Relaxed structures from a DFT study of perovskite SrTiO3 with 4 Ca for Sr in 8 formula units; one quasi-random cell, (110) film at 0% biaxial strain

They can include metastable forms, forms that only their symmetry keeps from distorting, and reference structures, such as a clean host or a free molecule. Many lattices were held, and may come from another functional. Learned potentials proposed many of the starting structures, and made any amorphous part.

A crystal, started in the perovskite structure (4 Ca, 24 O, 4 Sr and 8 Ti atoms), loosely relaxed in PBEsol while clamped as a (110) film:
40
Lattice="7.7106 -0.0216 -0.0057 -0.0155 7.7045 -0.0057 0 0 7.7261" pbc="T T T"
Sr 0.096 0.011 0.023
Sr 3.944 -0.004 0.027
Ca 7.632 3.834 0.1
Ca 3.747 3.853 0.086
O 3.846 2.017 1.625
O 5.841 3.85 1.594
O 3.838 5.694 1.626
O 1.977 0.009 1.684
Ti 1.938 1.938 2.005
Ti 5.72 1.946 1.987
Ti 5.711 5.739 1.982
Ti 1.926 5.774 2.004
O 7.705 1.898 2.107
O 7.698 5.792 2.101
O 5.649 -0.001 2.205
O 1.946 3.861 2.236
O 2.216 1.675 3.847
O 5.513 2.227 3.837
O 5.512 5.473 3.834
O 2.201 6.048 3.844
Sr 0.018 0.011 3.851
Ca 3.888 0.003 3.917
Sr 7.584 3.843 3.891
Ca 3.708 3.851 4.024
O 5.562 0 5.522
O 1.807 3.862 5.455
O 0.006 1.789 5.572
O -0.002 5.947 5.572
Ti 5.761 1.933 5.871
Ti 1.904 1.957 5.86
Ti 1.891 5.753 5.855
Ti 5.752 5.751 5.87
O 2.098 0.011 6.037
O 3.859 2.184 6.019
O 3.851 5.53 6.014
O 6.035 3.851 6.053
O 5.979 1.664 7.702
O 1.691 2.254 7.706
O 1.685 5.47 7.704
O 5.962 6.036 7.699

A crystal, started in the perovskite structure (CaSrTi2O6), relaxed in PBEsol while clamped as a (110) film:
{"group": "Pm", "cell": {"a": 7.659, "b": 7.726, "c": 7.802, "beta": 90.07}, "sites": [["Ca", "1a", 0.4987, 0, 0.9477], ["Ca", "1a", 0.4987, 0, 0.4955], ["Ca", "1b", 0.4999, 0.5, 0.4859], ["Ca", "1b", 0.9989, 0.5, 0.4536], ["O", "1a", 0.2423, 0, 0.2952], ["O", "1a", 0.2771, 0, 0.7233], ["O", "1a", 0.72, 0, 0.723], ["O", "1a", 0.7547, 0, 0.2955], ["O", "1b", 0.2331, 0.5, 0.7926], ["O", "1b", 0.2626, 0.5, 0.2362], ["O", "1b", 0.7343, 0.5, 0.2359], ["O", "1b", 0.7638, 0.5, 0.7929], ["O", "2c", 0.2113, 0.2846, 0.5102], ["O", "2c", 0.2856, 0.2179, 0.013], ["O", "2c", 0.4985, 0.276, 0.7254], ["O", "2c", 0.4986, 0.2457, 0.3111], ["O", "2c", 0.7115, 0.2177, 0.0129], ["O", "2c", 0.7856, 0.2853, 0.5103], ["O", "2c", 0.9984, 0.2592, 0.2315], ["O", "2c", 0.9986, 0.2253, 0.7897], ["Sr", "1a", 0.9988, 0, 0.5104], ["Sr", "1a", 0.999, 0, 0.0129], ["Sr", "1b", 0.4987, 0.5, 0.988], ["Sr", "1b", 0.9989, 0.5, 0.0037], ["Ti", "2c", 0.2457, 0.256, 0.7392], ["Ti", "2c", 0.256, 0.2458, 0.246], ["Ti", "2c", 0.7419, 0.2458, 0.2458], ["Ti", "2c", 0.7519, 0.2559, 0.7393]]}

A crystal, started in the perovskite structure (CaSrTi2O6), relaxed in r2SCAN+rVV10 while clamped as a (110) film:
{"group": "Pm", "cell": {"a": 7.679, "b": 7.735, "c": 7.799, "beta": 90.06}, "sites": [["Ca", "1a", 0.4987, 0, 0.9516], ["Ca", "1a", 0.4987, 0, 0.4964], ["Ca", "1b", 0.4993, 0.5, 0.489], ["Ca", "1b", 0.9988, 0.5, 0.4575], ["O", "1a", 0.2455, 0, 0.2944], ["O", "1a", 0.2758, 0, 0.7241], ["O", "1a", 0.7215, 0, 0.724], ["O", "1a", 0.7516, 0, 0.2945], ["O", "1b", 0.2341, 0.5, 0.7907], ["O", "1b", 0.2593, 0.5, 0.2357], ["O", "1b", 0.7378, 0.5, 0.2355], ["O", "1b", 0.763, 0.5, 0.7908], ["O", "2c", 0.213, 0.2841, 0.5099], ["O", "2c", 0.2845, 0.2188, 0.0124], ["O", "2c", 0.4986, 0.2744, 0.725], ["O", "2c", 0.4986, 0.2481, 0.3082], ["O", "2c", 0.7127, 0.2187, 0.0123], ["O", "2c", 0.7841, 0.2844, 0.51], ["O", "2c", 0.9985, 0.2561, 0.2327], ["O", "2c", 0.9986, 0.227, 0.7879], ["Sr", "1a", 0.9987, 0, 0.5087], ["Sr", "1a", 0.9988, 0, 0.0115], ["Sr", "1b", 0.4987, 0.5, 0.9904], ["Sr", "1b", 0.9988, 0.5, 0.0042], ["Ti", "2c", 0.246, 0.2556, 0.7398], ["Ti", "2c", 0.2556, 0.2461, 0.2464], ["Ti", "2c", 0.7421, 0.246, 0.2463], ["Ti", "2c", 0.7516, 0.2556, 0.7398]]}

A crystal, started in the perovskite structure (CaSrTi2O6), relaxed in LDA while clamped as a (110) film:
{"group": "Pm", "cell": {"a": 7.599, "b": 7.645, "c": 7.698, "beta": 90.06}, "sites": [["Ca", "1a", 0.4986, 0, 0.9494], ["Ca", "1a", 0.4987, 0, 0.4963], ["Ca", "1b", 0.5004, 0.5, 0.4867], ["Ca", "1b", 0.9989, 0.5, 0.4554], ["O", "1a", 0.2404, 0, 0.2949], ["O", "1a", 0.28, 0, 0.7218], ["O", "1a", 0.7172, 0, 0.7214], ["O", "1a", 0.7566, 0, 0.2953], ["O", "1b", 0.2315, 0.5, 0.7926], ["O", "1b", 0.2647, 0.5, 0.2352], ["O", "1b", 0.7321, 0.5, 0.2349], ["O", "1b", 0.7653, 0.5, 0.793], ["O", "2c", 0.2107, 0.2849, 0.5088], ["O", "2c", 0.2858, 0.2176, 0.0109], ["O", "2c", 0.4985, 0.2786, 0.7236], ["O", "2c", 0.4986, 0.2441, 0.3116], ["O", "2c", 0.7113, 0.2173, 0.0108], ["O", "2c", 0.7861, 0.2858, 0.5089], ["O", "2c", 0.9984, 0.2612, 0.2306], ["O", "2c", 0.9986, 0.2227, 0.7891], ["Sr", "1a", 0.9988, 0, 0.5127], ["Sr", "1a", 0.9991, 0, 0.016], ["Sr", "1b", 0.4987, 0.5, 0.988], ["Sr", "1b", 0.9989, 0.5, 0.0045], ["Ti", "2c", 0.2462, 0.2555, 0.741], ["Ti", "2c", 0.2558, 0.2463, 0.2477], ["Ti", "2c", 0.7421, 0.2462, 0.2474], ["Ti", "2c", 0.7515, 0.2554, 0.7412]]}
